Computed properties of Ti2Ru2C3 (C2/m)

Ti2Ru2C3 was built from Ti2Cr2C3 (C2/m; itself a constructed crystal) by replacing Cr by Ru.

Method
We optimised the atoms and lattice with plane-wave r2SCAN in our DFT code, keeping the symmetry. For comparison we relaxed it with the hybrid HISS (our DFT code), PBEsol (our DFT code) and the machine-learned potential MACE-MPA-0.

Computing times, on virtual CPUs of a shared AMD EPYC server
Method | k-points | One run
r2SCAN (our DFT code) | 13×13×8 | 2.5 min on 1 CPU
PBEsol (our DFT code) | 13×13×8 | 1.9 min on 1 CPU
r2SCAN (our DFT code, second run) | 13×13×8 | 87 s on 1 CPU
OFR2 (VASP) | 13×13×8 | not given
HISS (our DFT code) | 11×11×7 | 1.9 min on 8 CPUs
MACE-MPA-0 | n/a | under 1 s on 1 CPU
PBEsol+DMFT (w2dynamics) | 12×8×12 | not given
One run is the wall time to compute the 7-atom cell from scratch, at fixed geometry with those k-points, plus any analysis of its bands, orbitals and charges, which differs between methods. DMFT's k-points and times are for primitive cells, which can have fewer atoms, and one run covers its bands and all the iterations of its loop.

The formation energy's elemental references include diamond-cubic C. HISS tends to make a metal's bands too wide and its moments too large, so a GGA is often nearer to measurement. HISS is a doubly range-separated hybrid on PBE, with exact exchange only at middle range. The density of states is a broadened average over interpolated bands, and can be 20% or more from the value at the Fermi level itself.

Structure
data_Ti2Ru2C3
_symmetry_space_group_name_H-M 'C2/m'
_symmetry_Int_Tables_number 12
_cell_length_a 10.036
_cell_length_b 3.105
_cell_length_c 5.251
_cell_angle_alpha 90
_cell_angle_beta 104.69
_cell_angle_gamma 90
loop_
_atom_site_label
_atom_site_fract_x
_atom_site_fract_y
_atom_site_fract_z
C1 0 0 0
C2 0.241 0 0.7476
Ti1 0.3817 0 0.1286
Ru1 0.1523 0 0.347

Stability
At 0 K, r2SCAN finds no imaginary vibration at the zone centre.

Properties
Property | r2SCAN | HISS | PBEsol | MACE-MPA-0
Formation energy (eV/atom) | −0.409 | n/a | −0.354 | −0.370
Volume per atom (Å³) | 11.31 | 10.95 | 11.07 | 10.83
Bulk modulus (GPa) | n/a | n/a | 209 | 178
Density of states at E_F (states/eV per atom) | 0.59 | 0.36 | 0.63 | n/a
Shear modulus (GPa) | n/a | n/a | 100 | 124
Debye temperature from elasticity (K) | n/a | n/a | 557 | 612
Highest phonon at Γ (cm⁻¹) | 708 | n/a | 727 | 595

It has no band gap in r2SCAN, and the states at the Fermi level are mainly Ru d and Ti d. It has none in HISS either. Dynamical mean-field theory (PBEsol+DMFT in w2dynamics; U = 4.7 eV and J = 0.62 eV on Ru d; U = 3.7 eV and J = 0.57 eV on Ti d) describes the paramagnet at 600 K. Such results depend on U and J. The paramagnet is a Fermi liquid. It has a mass enhancement of 1.1 and no large unscreened d moment.